Relaxed surfaces of Hg14CdTe15 (Pm)

Miller indices refer to the conventional cell with roughly a = 20.1 Å, b = 4.6 Å, c = 26.3 Å, beta = 73.8°. A slab's termination, or an adsorbate's site, needn't be the most stable one. Unless it was free, the lattice is the bulk crystal's, which may come from another functional.

A (11-1) slab (6 Cd, 84 Hg and 90 Te atoms), relaxed in r2SCAN+rVV10 with the first 64 atoms held:
180
Lattice="20.4814 0 0 6.2771 26.0198 0 0 0 27.2988" pbc="T T F"
Hg 11.973 4.023 11.387
Hg 7.381 9.464 11.399
Hg 17.551 9.582 11.354
Hg 1.925 3.563 11.545
Te 9.222 20.129 11.664
Te 19.727 19.98 11.763
Hg 12.918 22.968 11.848
Te 4.165 14.066 11.943
Hg 23.431 22.992 11.907
Te 14.488 13.956 11.99
Hg 18.588 17.304 12.145
Hg 8.222 17.527 12.061
Te 9.415 7.806 12.286
Te 19.495 7.755 12.261
Hg 3.074 11.5 12.31
Hg 13.497 11.244 12.416
Te 4.234 1.824 12.517
Hg 8.713 25.641 12.628
Hg 8.495 5.05 12.741
Hg 18.429 5.076 12.661
Te 5.289 21.823 12.747
Te 15.431 22.077 12.661
Te 20.619 15.661 13.028
Te 10.358 15.9 12.965
Hg 24.689 19.233 13.122
Hg 14.396 19.367 13.077
Te 5.271 9.888 13.225
Te 15.512 9.564 13.304
Hg 9.307 13.312 13.347
Hg 19.562 12.994 13.428
Te 10.452 3.315 13.628
Te 20.545 3.413 13.569
Hg 4.127 7.386 13.564
Te 10.999 23.775 13.625
Te 21.475 24.029 13.619
Hg 14.674 6.806 13.778
Te 6.207 17.493 14.021
Te 16.478 17.674 13.984
Hg 10.252 21.028 14.118
Hg 20.686 21.426 14.067
Te 21.598 11.329 14.317
Te 11.392 11.609 14.257
Cd 5.216 14.855 14.429
Cd 15.466 15.051 14.384
Te 6.352 5.676 14.509
Hg 10.382 9.029 14.647
Te 6.738 25.773 14.556
Hg 4.756 3.479 14.666
Te 16.447 4.95 14.651
Hg 20.5 8.657 14.709
Te 12.368 19.403 15.016
Te 22.575 19.475 14.991
Hg 6.312 23.12 15.103
Te 7.305 13.227 15.322
Te 17.478 13.286 15.292
Hg 16.371 22.139 15.299
Hg 21.567 16.891 15.382
Hg 11.414 16.686 15.453
Te 2.219 7.144 15.6
Te 12.49 7.342 15.559
Hg 10.94 5.085 15.741
Hg 16.517 10.644 15.708
Hg 6.348 10.526 15.754
Hg 21.373 4.626 15.899
Te 9.818 19.317 7.129
Te 19.982 19.405 7.301
Te 20.953 6.92 7.545
Te 4.796 13.225 7.514
Te 15.148 13.177 7.45
Te 9.986 7.085 7.664
Te 5.379 1.069 8
Te 16.976 20.62 8.141
Te 6.524 20.721 8.102
Hg 9.875 16.83 8.158
Hg 20.172 16.868 8.236
Hg 10.957 4.728 8.303
Hg 15.492 10.709 8.3
Hg 2.928 2.072 8.425
Te 11.649 14.79 8.412
Te 21.938 14.8 8.379
Hg 4.834 10.77 8.55
Hg 14.562 21.788 8.536
Hg 24.681 21.906 8.609
Hg 19.267 5.335 8.799
Te 16.902 8.489 8.801
Te 6.553 8.692 8.809
Te 11.858 2.422 9.195
Te 12.07 22.672 9.245
Hg 10.309 25.003 9.157
Te 21.026 2.591 9.332
Hg 15.765 18.326 9.404
Hg 5.528 18.454 9.404
Hg 21.46 20.269 9.432
Te 22.355 22.985 9.351
Hg 11.065 19.876 9.459
Hg 20.948 12.531 9.602
Hg 10.646 12.551 9.687
Te 7.337 16.399 9.653
Te 17.637 16.355 9.671
Cd 6.093 13.837 9.828
Cd 16.325 13.823 9.82
Hg 11.036 8.24 9.877
Te 22.663 10.371 9.923
Te 12.561 10.55 9.855
Te 7.619 4.583 10.065
Hg 15.602 6.38 10.066
Hg 5.515 6.459 10.059
Hg 21.231 7.874 10.064
Te 17.296 4.169 10.212
Te 7.831 24.613 10.169
Hg 5.9 2.553 10.459
Te 13.293 18.4 10.634
Te 23.51 18.471 10.635
Hg 7.318 21.9 10.623
Te 18.487 12.251 10.929
Hg 22.593 15.754 10.944
Hg 17.37 21.07 10.894
Te 8.213 12.24 10.98
Hg 12.43 15.592 10.98
Te 3.067 6.198 11.254
Te 13.198 6.538 11.366
Te 8.198 21.16 16.075
Hg 12.174 23.97 16.105
Te 18.8 21.278 16.234
Hg 22.217 24.101 16.218
Te 23.599 15.036 16.383
Te 13.487 15.056 16.421
Hg 7.1 18.557 16.441
Hg 17.417 18.837 16.37
Te 18.354 8.723 16.495
Te 3.096 2.698 16.728
Hg 22.363 12.441 16.74
Te 8.415 8.934 16.752
Hg 12.273 12.377 16.775
Te 24.585 22.616 16.921
Hg 17.151 5.977 17.114
Hg 7.221 6.293 17.119
Te 19.308 16.607 17.095
Te 14.544 23.1 17.146
Hg 7.974 25.871 17.106
Te 9.167 16.621 17.194
Te 3.969 10.419 17.43
Hg 13.591 20.405 17.381
Hg 23.801 19.734 17.47
Te 14.312 10.512 17.551
Hg 18.596 13.633 17.835
Te 9.206 4.333 17.854
Hg 8.343 13.721 17.854
Hg 9.921 22.157 18.025
Hg 13.678 7.336 18.084
Te 10.375 24.866 18.092
Hg 3.048 7.664 18.224
Cd 15.201 16.284 18.228
Hg 25.378 24.809 18.225
Hg 4.256 4.483 18.253
Te 19.95 5.13 18.289
Cd 4.874 15.978 18.299
Hg 20.053 9.674 18.423
Te 20.961 24.995 18.457
Hg 20.453 18.441 18.588
Hg 10.387 18.503 18.575
Te 15.681 18.949 18.59
Hg 10.115 10.004 18.691
Te 5.485 18.629 18.736
Te 20.337 0.979 18.897
Hg 5.12 12.254 18.916
Hg 15.412 12.483 18.888
Te 20.714 12.291 19.004
Te 10.604 12.699 19.014
Hg 21.263 22.487 19.1
Hg 10.364 6.263 19.211
Te 5.426 6.591 19.333
Te 15.794 6.441 19.413
Te 21.075 7.306 19.619
Te 11.61 20.59 19.592
Te 16.704 14.56 19.869
Te 22.046 20.071 19.924
Te 6.396 14.312 19.953
Te 11.66 8.302 20.217
Hg 14.802 22 20.679

A (100) slab (2 Cd, 28 Hg and 30 Te atoms), relaxed in r2SCAN+rVV10 with the first 32 atoms held:
60
Lattice="4.5999 0 0 0 26.368 0 0 0 32.8063" pbc="T T F"
Hg 0 11.046 11.8
Te 0 8.257 12.051
Hg 2.3 19.025 12.473
Te 2.3 16.126 12.787
Te 0 23.787 13.381
Hg 2.3 7.591 13.564
Te 2.3 4.777 13.887
Hg 0 15.09 14.023
Te 0 12.299 14.363
Hg 2.3 22.795 14.526
Te 0 0.936 14.85
Te 2.3 19.994 15.115
Hg 0 3.655 15.202
Cd 2.3 11.671 15.854
Te 2.3 8.832 16.072
Hg 2.3 0.195 16.192
Hg 0 18.9 16.281
Te 0 16.158 16.691
Te 2.3 23.962 17.344
Hg 0 7.918 17.405
Te 0 5.112 17.643
Hg 0 22.605 18.053
Hg 2.3 15.673 18.253
Te 2.3 12.78 18.419
Te 2.3 1.492 19.023
Te 0 20.057 19.006
Hg 2.3 4.38 19.082
Hg 0 11.819 19.724
Te 0 9.015 20.017
Hg 0 1.431 20.506
Hg 2.3 19.764 20.66
Te 2.3 16.825 20.772
Te 2.3 19.032 6.86
Te 2.3 7.59 7.969
Hg 2.3 21.337 8.117
Hg 0 18.207 8.356
Te 0 15.413 8.561
Hg 2.3 9.947 9.113
Hg 0 6.778 9.5
Te 2.3 23.542 9.532
Te 0 3.98 9.685
Hg 2.3 15.478 10.082
Te 2.3 12.177 10.526
Hg 0 22.476 10.908
Te 0 19.601 10.956
Hg 2.3 4.156 11.206
Hg 2.3 8.473 21.496
Te 2.3 5.597 21.586
Te 0 13.073 22.357
Hg 0 16.357 22.355
Hg 0 4.541 22.722
Hg 2.3 11.76 23.066
Te 2.3 21.01 23.105
Te 0 1.758 23.286
Hg 0 19.536 23.841
Te 2.3 9.166 24.278
Hg 2.3 3.26 24.657
Cd 0 7.566 24.718
Te 0 17.053 24.952
Te 0 5.011 25.69

A (100) slab (4 Cd, 56 Hg and 60 Te atoms), relaxed in r2SCAN+rVV10 with the first 28 atoms held:
120
Lattice="4.5999 0 0 0 26.368 0 0 0 51.9398" pbc="T T F"
Hg 2.3 8.389 21.515
Te 2.3 5.48 21.672
Hg 0 15.789 22.053
Te 0 13.003 22.307
Hg 0 4.633 23.039
Te 2.3 21.01 23.124
Te 0 1.712 23.28
Hg 2.3 12.461 23.846
Hg 0 19.548 23.765
Te 2.3 9.549 24.043
Te 0 16.952 24.654
Hg 2.3 1.828 24.874
Cd 0 8.636 25.373
Te 0 5.807 25.616
Hg 2.3 16.56 26.323
Te 2.3 13.639 26.353
Hg 2.3 5.269 27.162
Te 2.3 2.357 27.517
Hg 0 12.735 27.714
Te 0 9.899 27.901
Te 2.3 17.969 28.639
Hg 0 1.103 28.724
Te 0 24.714 28.751
Hg 2.3 9.29 29.398
Te 2.3 6.406 29.674
Hg 0 16.972 29.912
Te 0 14.075 30.193
Hg 2.3 24.871 30.339
Te 2.3 19.091 6.857
Te 2.3 7.594 7.905
Hg 2.3 21.353 8.196
Hg 0 18.193 8.304
Te 0 15.406 8.519
Hg 2.3 9.917 9.135
Hg 0 6.701 9.371
Te 2.3 23.534 9.649
Te 0 3.94 9.767
Hg 2.3 15.452 10.045
Te 2.3 12.146 10.553
Te 0 19.58 10.934
Hg 0 22.461 11.027
Hg 2.3 4.181 11.295
Te 0 8.212 11.941
Hg 0 11.035 11.861
Hg 2.3 19.02 12.435
Te 2.3 16.087 12.752
Hg 2.3 7.68 13.482
Te 0 23.755 13.505
Hg 0 15 13.914
Te 2.3 4.849 13.965
Te 0 12.251 14.425
Hg 2.3 22.797 14.696
Te 0 0.932 14.894
Te 2.3 19.962 15.087
Hg 0 3.669 15.152
Cd 2.3 11.658 15.927
Te 2.3 8.82 16.056
Hg 2.3 0.198 16.228
Hg 0 18.815 16.207
Te 0 16.089 16.643
Hg 0 7.887 17.369
Te 2.3 23.981 17.467
Te 0 5.092 17.649
Hg 0 22.558 18.065
Hg 2.3 15.712 18.235
Te 2.3 12.799 18.468
Te 2.3 1.503 19.039
Te 0 19.998 18.971
Hg 2.3 4.402 19.075
Hg 0 11.783 19.723
Te 0 8.989 20.004
Hg 0 1.427 20.505
Hg 2.3 19.781 20.644
Te 2.3 16.829 20.772
Hg 0 5.37 30.929
Te 0 2.578 31.204
Hg 2.3 13.364 31.609
Te 2.3 10.452 31.924
Te 0 18.167 32.485
Hg 2.3 1.903 32.708
Te 2.3 25.455 33.021
Hg 0 9.406 33.146
Te 0 6.614 33.512
Hg 2.3 17.218 33.668
Te 2.3 14.386 34.221
Te 0 21.597 34.232
Hg 0 24.332 34.311
Cd 2.3 5.936 34.977
Te 2.3 3.112 35.249
Hg 0 13.35 35.426
Hg 2.3 21.045 35.683
Te 0 10.574 35.784
Te 2.3 18.26 36.481
Hg 0 2.252 36.63
Te 0 25.8 36.784
Hg 2.3 10.068 37.298
Hg 0 16.938 37.253
Te 2.3 7.165 37.509
Hg 2.3 24.817 38.043
Te 0 14.364 38.155
Te 2.3 22.054 38.485
Hg 0 6.436 38.916
Te 0 3.56 39.166
Hg 2.3 13.977 39.802
Te 2.3 11.05 39.91
Hg 0 22.164 40.093
Hg 2.3 2.671 40.481
Te 2.3 26.213 40.616
Te 0 7.541 41.548
Hg 0 10.757 41.527
Hg 0 25.464 42.004
Hg 2.3 6.187 42.186
Te 2.3 15.4 42.156
Te 0 22.638 42.783
Hg 0 13.968 42.949
Te 2.3 3.597 43.272
Cd 0 2.129 43.868
Hg 2.3 24.172 44
Te 0 11.506 44.103
Te 0 25.986 44.908

A (111) slab (6 Cd, 84 Hg and 90 Te atoms), relaxed in r2SCAN+rVV10 with the first 60 atoms held:
180
Lattice="20.4814 0 0 8.3433 25.4327 0 0 0 27.4732" pbc="T T F"
Hg 16.74 5.925 11.648
Hg 6.194 6.543 11.645
Te 18.513 3.882 11.833
Te 8.418 4.613 11.947
Hg 15.563 10.561 11.888
Hg 5.141 10.838 11.876
Te 17.578 8.678 12.147
Hg 14.514 15.127 12.15
Te 7.337 9.01 12.183
Hg 24.667 15.344 12.153
Te 16.554 13.255 12.416
Te 6.232 13.374 12.41
Hg 13.352 19.664 12.383
Hg 23.785 20.055 12.47
Hg 11.812 24.508 12.562
Te 15.467 17.83 12.67
Te 25.675 17.906 12.671
Hg 2.958 3.15 12.894
Hg 13.006 3.636 12.903
Te 14.098 22.414 12.86
Te 24.575 22.655 12.941
Te 5.267 1.183 13.212
Hg 22.566 7.345 13.156
Hg 12.448 7.716 13.225
Hg 21.628 11.858 13.438
Te 4.285 5.619 13.475
Te 14.556 5.819 13.504
Hg 11.374 12.185 13.471
Te 23.664 9.99 13.703
Te 13.458 10.273 13.742
Hg 20.654 16.348 13.709
Hg 10.289 16.585 13.706
Hg 19.47 20.303 13.872
Te 22.685 14.502 13.975
Te 12.424 14.748 13.998
Hg 9.412 21.292 14.024
Te 11.288 19.167 14.224
Te 21.793 18.993 14.266
Te 9.838 23.972 14.419
Hg 9.528 4.137 14.527
Hg 19.462 4.189 14.462
Te 1.097 2.316 14.745
Te 11.485 2.203 14.767
Hg 8.414 8.744 14.778
Hg 18.584 8.87 14.776
Te 20.528 6.843 15.002
Te 10.448 6.883 15.044
Cd 7.282 13.265 15.016
Cd 17.533 13.464 15.041
Te 9.371 11.43 15.297
Te 19.544 11.495 15.289
Hg 6.274 17.825 15.287
Hg 16.462 17.966 15.291
Hg 14.984 21.771 15.369
Hg 25.497 21.773 15.432
Te 8.273 15.883 15.536
Te 18.544 16.066 15.563
Hg 5.789 2.002 15.798
Te 7.356 20.387 15.822
Te 17.497 20.655 15.828
Te 9.143 4.499 7.25
Te 19.675 4.644 7.172
Hg 8.62 7.057 7.421
Hg 19.054 7.166 7.353
Te 19.033 9.843 7.426
Te 8.728 9.724 7.451
Te 7.456 13.739 7.727
Te 17.826 13.824 7.728
Te 6.9 17.936 7.81
Te 16.848 18.534 8.004
Hg 26.31 20.366 7.976
Te 15.572 22.801 8.001
Hg 16.753 11.271 8.14
Hg 6.442 11.195 8.176
Hg 16.145 15.889 8.277
Hg 5.484 15.535 8.354
Te 25.674 22.866 8.373
Hg 14.664 20.119 8.494
Te 6.612 1.799 8.631
Te 5.533 6.186 8.826
Te 15.879 6.347 8.788
Hg 13.673 24.825 8.889
Te 4.106 10.294 9.212
Te 14.362 10.598 9.222
Hg 4.503 3.6 9.274
Hg 14.203 4.379 9.384
Te 13.584 15.316 9.386
Hg 3.151 7.127 9.519
Hg 13.67 7.778 9.519
Te 23.509 15.199 9.461
Te 23.001 19.785 9.545
Hg 23.013 12.458 9.617
Hg 12.633 12.755 9.689
Te 12.228 19.802 9.69
Hg 10.235 4.457 9.762
Te 11.102 24.541 9.787
Hg 20.317 4.583 9.85
Hg 11.537 17.147 9.929
Hg 21.74 17.416 10.04
Hg 10.204 22.039 10.147
Hg 9.296 9.234 10.18
Hg 19.409 9.564 10.226
Te 12.419 2.676 10.289
Te 2.097 2.791 10.288
Hg 20.666 20.737 10.335
Cd 8.234 13.707 10.44
Cd 18.473 13.957 10.472
Te 11.266 7.257 10.623
Te 21.249 7.347 10.641
Hg 7.088 18.123 10.614
Hg 15.566 22.572 10.649
Te 10.336 11.886 10.849
Te 20.559 12.094 10.845
Hg 17.35 18.643 10.786
Hg 26.42 22.241 10.937
Te 9.242 16.29 11.098
Te 19.402 16.594 11.141
Hg 6.873 2.428 11.356
Te 8.235 20.681 11.414
Te 18.352 21.309 11.49
Te 17.313 3.316 16.101
Hg 5.321 5.898 16.175
Hg 15.365 5.292 16.291
Te 7.43 4.084 16.402
Te 6.16 8.581 16.389
Te 16.452 8.1 16.451
Hg 14.331 9.95 16.505
Hg 3.867 10.398 16.472
Te 15.439 12.712 16.726
Te 5.109 12.932 16.734
Hg 13.264 14.496 16.762
Hg 23.403 14.811 16.773
Te 14.258 17.313 16.882
Hg 12.04 19.205 16.94
Te 24.566 17.411 17.026
Hg 22.542 19.469 17.098
Te 12.916 22.049 17.134
Te 23.427 22.153 17.271
Hg 10.501 24.684 17.317
Hg 11.863 3.183 17.428
Te 21.148 2.335 17.476
Hg 21.725 7.138 17.574
Hg 11.442 7.264 17.742
Te 4.536 0.61 17.851
Hg 18.873 4.566 17.885
Hg 20.624 11.546 17.991
Hg 10.435 11.66 18.013
Hg 3.362 3.097 18.09
Te 13.434 5.268 18.224
Hg 9.345 16.074 18.23
Hg 19.667 15.958 18.253
Te 3.613 5.761 18.378
Te 22.648 9.669 18.443
Hg 18.269 19.709 18.442
Te 12.47 9.77 18.47
Te 8.376 23.523 18.528
Hg 18.103 8.568 18.631
Hg 7.781 8.673 18.598
Hg 8.866 20.887 18.639
Te 21.647 14.09 18.721
Te 11.408 14.233 18.712
Te 10.003 1.718 18.811
Cd 17.085 12.956 18.932
Cd 6.826 13.059 18.909
Te 20.669 18.578 18.93
Hg 14.554 20.895 18.862
Hg 25.245 21.183 18.948
Hg 15.888 17.023 19.03
Te 10.396 18.647 19.016
Hg 9.167 4.204 19.206
Hg 5.88 17.558 19.172
Te 19.706 6.461 19.548
Te 9.447 6.811 19.777
Hg 6.243 3.683 19.877
Te 18.618 10.921 19.94
Te 8.384 11.043 19.904
Te 17.627 15.368 20.212
Te 7.343 15.472 20.158
Te 16.303 19.672 20.389
Te 26.967 19.94 20.46

A (310) slab (6 Cd, 84 Hg and 90 Te atoms), relaxed in r2SCAN+rVV10 with the first 65 atoms held:
180
Lattice="24.2645 0 0 6.1705 25.6358 0 0 0 25.3539" pbc="T T F"
Te 9.62 12.155 10.635
Te 21.822 12.047 10.702
Hg 7.722 20.962 10.654
Te 12.664 23.11 10.921
Hg 13.207 7.822 11.046
Hg 25.279 7.938 10.984
Te 14.014 10.603 11.143
Te 26.089 10.659 11.093
Hg 12.305 20.4 11.126
Hg 24.283 19.396 11.188
Hg 5.248 6.29 11.395
Hg 17.483 6.673 11.403
Hg 16.502 18.644 11.53
Te 17.132 21.463 11.496
Te 6.174 9.048 11.579
Te 18.336 9.333 11.552
Hg 28.797 19.055 11.575
Te 29.463 21.731 11.591
Hg 9.588 5.374 11.758
Hg 21.979 4.798 12.036
Te 10.553 7.961 11.998
Hg 8.784 17.199 12.034
Hg 20.872 17.332 11.98
Te 22.686 7.632 12.053
Te 21.745 20.126 12.121
Te 9.697 19.873 12.222
Hg 1.756 3.402 12.27
Hg 17.954 2.693 12.405
Te 2.655 6.165 12.434
Hg 13.045 15.837 12.415
Hg 14.147 3.387 12.454
Te 14.923 6.224 12.519
Hg 25.282 15.617 12.526
Hg 5.985 2.235 12.597
Te 13.888 18.52 12.554
Te 26.244 18.38 12.734
Hg 10.119 1.435 12.794
Te 7.105 4.846 12.941
Te 19.263 5.048 12.925
Hg 5.277 14.489 12.867
Hg 17.483 14.285 12.954
Te 18.288 17.082 13.046
Te 6.128 17.154 13.014
Cd 21.775 12.997 13.345
Te 23.475 2.988 13.391
Te 11.466 3.731 13.351
Cd 9.635 12.798 13.373
Te 10.471 15.516 13.501
Te 22.629 15.701 13.488
Hg 12.587 23.891 13.571
Te 3.542 1.802 13.792
Hg 26.104 11.282 13.834
Hg 13.961 11.605 13.772
Te 15.799 1.708 13.895
Te 14.847 14.275 13.943
Te 26.997 14.034 13.996
Te 7.934 0.565 14.245
Hg 6.083 10.136 14.168
Hg 17.008 21.555 14.229
Hg 18.369 9.883 14.318
Te 19.206 12.677 14.433
Te 7.004 12.785 14.366
Hg 29.37 21.591 14.385
Hg 22.663 8.568 14.715
Hg 10.591 8.451 14.777
Te 4.745 9.894 7.111
Te 16.028 22.004 7.219
Te 17.413 9.535 7.384
Hg 2.553 8.514 7.506
Hg 13.898 20.477 7.57
Te 9.226 8.587 7.682
Te 20.189 8.905 7.71
Hg 18.018 19.755 7.832
Te 20.516 20.657 7.812
Te 7.579 20.956 7.851
Hg 6.923 7.304 7.972
Hg 15.847 7.213 8.101
Te 24.448 7.469 8.145
Te 13.235 7.964 8.109
Te 11.542 19.463 8.247
Te 24.096 19.591 8.334
Hg 11.196 6.203 8.372
Hg 8.255 18.485 8.358
Hg 26.642 18.903 8.442
Hg 20.043 6.292 8.508
Te 4.671 5.965 8.557
Te 16.023 18.07 8.6
Te 4.891 18.106 8.687
Hg 25.443 5.058 8.772
Te 17.51 5.21 8.834
Hg 12.379 17.031 8.948
Te 9.09 4.621 8.956
Hg 23.307 16.928 8.974
Te 22.008 4.414 9.087
Te 20.585 16.817 9.079
Hg 4.839 3.326 9.272
Te 13.962 3.605 9.295
Hg 16.839 15.644 9.322
Te 9.3 16.188 9.253
Te 2.012 2.662 9.449
Hg 4.035 15.669 9.428
Hg 20.109 2.626 9.496
Hg 16.229 2.248 9.56
Te 25.364 15.173 9.556
Hg 8.873 1.979 9.662
Te 13.723 14.856 9.688
Hg 12.338 1.596 9.814
Hg 4.413 10.263 9.829
Hg 16.477 10.621 9.819
Hg 15.096 22.601 9.803
Hg 7.633 14.128 9.855
Hg 20.491 14.262 9.866
Te 6.252 1.141 9.951
Te 18.362 0.731 10.107
Cd 12.279 12.591 10.242
Te 5.096 13.288 10.231
Te 17.746 13.317 10.227
Hg 8.7 9.358 10.32
Cd 24.44 12.709 10.269
Hg 19.642 20.948 10.396
Hg 20.903 9.083 10.514
Te 16.689 25.444 10.47
Te 9.907 23.444 14.204
Te 11.403 11.238 14.845
Te 23.469 11.346 14.781
Te 26.769 22.361 14.758
Hg 21.496 20.231 14.97
Te 15.622 9.702 15.104
Hg 9.577 20.705 15.083
Te 3.501 9.481 15.185
Te 14.544 22.339 15.182
Hg 2.076 6.047 15.289
Hg 14.575 6.752 15.341
Hg 13.894 19.637 15.319
Hg 26.216 19.805 15.471
Hg 7.057 6.127 15.617
Te 24.795 3.605 15.705
Te 7.946 8.748 15.774
Te 20.104 8.556 15.946
Hg 6.201 18.088 15.93
Hg 18.276 18.135 15.915
Te 19.023 20.884 15.938
Hg 19.232 5.871 15.953
Hg 4.296 3.2 16.053
Hg 10.461 16.771 16.125
Te 7.001 20.771 16.139
Hg 22.68 16.842 16.234
Hg 10.671 25.021 16.187
Hg 15.09 3.474 16.371
Hg 7.52 2.179 16.498
Hg 11.359 4.311 16.528
Te 12.152 7.061 16.546
Hg 26.912 15.467 16.544
Te 23.58 19.443 16.511
Te 24.465 7.701 16.636
Hg 11.781 13.178 16.613
Hg 23.884 13.206 16.613
Cd 18.754 14.351 16.637
Hg 14.786 15.503 16.615
Te 11.413 19.321 16.564
Cd 6.549 14.299 16.688
Te 4.448 5.797 16.773
Hg 3.905 11.535 16.807
Hg 16.07 11.647 16.837
Te 12.869 2.085 16.864
Hg 22.743 5.62 16.901
Te 16.571 5.676 16.894
Te 27.834 18.01 16.913
Te 15.677 18.078 16.866
Te 20.743 3.919 17.069
Te 8.664 4.479 17.301
Te 7.977 16.475 17.405
Te 20.114 16.579 17.353
Te 5.277 1.213 17.932
Te 12.29 15.31 17.987
Te 24.42 15.32 18.004
Hg 28.234 21.386 17.988
Te 4.345 13.676 18.253
Te 16.572 13.78 18.27
Hg 14.121 21.019 18.74

A (210) slab (6 Cd, 84 Hg and 90 Te atoms), relaxed in r2SCAN+rVV10 with the first 65 atoms held:
180
Lattice="21.9765 0 0 6.8129 25.4726 0 0 0 26.9196" pbc="T T F"
Te 10.131 23.617 11.336
Te 16.454 5.346 11.438
Hg 23.526 11.385 11.421
Te 24.512 14.108 11.541
Hg 9.734 20.908 11.488
Cd 19.228 13.212 11.75
Hg 11.287 3.817 11.78
Te 12.144 6.63 11.829
Hg 27.132 21.587 11.829
Te 20.171 15.889 11.855
Hg 6.735 5.929 11.956
Te 7.801 8.482 12.133
Hg 14.971 14.607 12.151
Te 15.859 17.38 12.219
Hg 2.424 6.953 12.378
Hg 10.551 16.277 12.443
Te 3.447 9.68 12.514
Te 11.483 18.932 12.546
Hg 7.321 1.937 12.724
Te 13.111 2.04 12.848
Hg 20.208 8.708 12.764
Te 21.103 11.403 12.845
Hg 6.329 17.744 12.851
Te 7.337 20.387 12.991
Te 8.808 4.177 13.136
Hg 15.948 10.131 13.161
Te 16.872 12.898 13.247
Hg 24.093 19.709 13.202
Te 24.828 22.366 13.214
Hg 3.238 2.833 13.268
Hg 11.563 11.968 13.448
Te 4.475 5.401 13.523
Te 12.541 14.609 13.574
Hg 19.59 20.163 13.606
Hg 21.027 4.103 13.717
Te 22.02 6.836 13.839
Cd 7.268 13.27 13.843
Hg 14.927 21.821 13.787
Te 8.191 15.962 13.938
Hg 10.527 24.277 13.99
Hg 17.046 5.594 14.234
Te 17.826 8.408 14.247
Hg 24.914 15.074 14.16
Te 25.854 17.711 14.268
Te 5.39 1.049 14.489
Hg 12.564 7.591 14.457
Te 13.505 10.222 14.567
Hg 20.693 16.306 14.598
Te 1.022 2.398 14.845
Te 21.755 19.036 14.752
Hg 8.323 8.845 14.883
Hg 16.305 18.138 14.884
Te 9.215 11.601 14.955
Te 17.269 20.904 14.988
Hg 3.828 10.651 15.123
Hg 13.084 3.56 15.199
Te 18.698 3.693 15.238
Hg 11.962 19.561 15.242
Te 12.658 22.365 15.217
Te 4.845 13.268 15.27
Te 8.205 24.132 15.481
Te 14.529 5.861 15.584
Hg 21.601 11.901 15.567
Hg 7.809 21.423 15.633
Te 22.586 14.623 15.686
Te 25.281 14.324 7.111
Te 13.869 6.306 7.443
Te 12.279 22.943 7.419
Te 22.672 15.149 7.611
Hg 13.153 20.518 7.746
Te 9.703 7.865 7.785
Te 18.516 16.748 7.996
Hg 16.725 20.366 8.028
Hg 15.143 4.097 8.128
Hg 11.029 5.555 8.117
Te 5.044 9.328 8.073
Hg 6.867 7.408 8.286
Cd 21.508 12.714 8.434
Te 14.197 18.138 8.383
Te 23.443 10.793 8.616
Hg 16.521 15.156 8.634
Te 9.663 19.919 8.624
Hg 7.306 21.11 8.641
Te 26.771 21.859 8.926
Te 16.464 1.961 8.987
Te 11.454 3.011 8.952
Te 18.774 12.623 8.964
Hg 12.213 16.466 9.027
Te 7.171 4.826 9.324
Hg 22.307 8.434 9.408
Te 14.168 14.111 9.415
Hg 8.05 17.896 9.444
Hg 9.073 1.92 9.48
Hg 18.889 10.021 9.545
Hg 4.497 13.874 9.505
Te 2.344 6.458 9.584
Hg 26.187 19.258 9.57
Te 9.799 15.534 9.731
Hg 4.948 3.452 9.848
Hg 14.257 7.212 10.091
Te 19.776 7.579 10.099
Hg 13.78 11.376 10.077
Te 5.623 16.962 10.137
Hg 12.638 23.103 10.193
Te 6.904 0.656 10.313
Hg 22.844 4.338 10.306
Te 15.767 9.563 10.326
Cd 9.2 12.829 10.322
Hg 18.437 3.738 10.429
Hg 22.48 15.568 10.39
Hg 10.066 8.003 10.547
Hg 21.355 19.643 10.493
Te 2.832 2.065 10.585
Hg 18.138 17.714 10.558
Te 23.681 18.39 10.575
Hg 5.615 9.782 10.685
Te 11.132 10.947 10.773
Te 18.895 20.529 10.906
Te 6.55 12.648 11.043
Te 20.824 2.726 11.103
Te 15 21.845 11.057
Hg 13.968 19.229 11.184
Hg 15.088 2.913 11.286
Te 18.137 16.217 15.835
Hg 9.025 4.222 15.95
Te 10.176 7.066 15.902
Te 5.75 8.658 16.049
Cd 17.208 13.34 16.029
Hg 25.234 22.125 16.156
Te 13.856 17.709 16.282
Hg 4.685 5.85 16.356
Hg 12.785 14.564 16.407
Te 23.446 9.971 16.538
Te 9.449 19.214 16.507
Hg 21.813 6.619 16.692
Te 22.682 22.851 16.716
Hg 8.379 16.155 16.779
Te 11.113 2.511 16.881
Hg 18.197 9.415 16.921
Hg 5.305 2.311 16.957
Hg 26.475 18.453 16.97
Hg 1.984 3.588 17.085
Te 19.364 12.106 17.24
Te 27.468 21.076 17.268
Te 20.392 4.119 17.353
Hg 13.926 10.914 17.376
Hg 22.591 20.297 17.506
Te 6.849 4.508 17.603
Te 14.984 13.57 17.648
Hg 9.662 12.486 17.698
Hg 17.858 20.866 17.714
Hg 9.597 24.91 17.675
Hg 19.33 17.579 17.826
Te 2.422 6.16 17.912
Hg 6.489 10.405 17.882
Hg 13.277 22.612 17.899
Cd 5.303 14.093 18.005
Te 10.62 15.139 17.978
Hg 23.541 15.849 18.009
Hg 14.669 19.548 17.979
Hg 11.215 8.29 18.158
Hg 24.102 11.918 18.188
Hg 10.173 21.046 18.25
Te 6.224 16.707 18.34
Te 20.261 8.171 18.434
Hg 11.835 4.499 18.49
Te 15.926 9.414 18.575
Hg 20.505 14.978 18.605
Hg 15.147 6.797 18.704
Te 24.133 18.387 18.717
Hg 18.566 6.1 18.838
Te 3.375 1.797 18.875
Te 11.561 10.857 18.923
Te 19.911 19.808 19.137
Te 16.484 4.535 19.304
Te 7.251 12.444 19.321
Te 15.525 21.685 19.296
Te 24.886 13.96 19.642
Te 11.072 23.151 19.553
Te 12.451 6.564 19.969
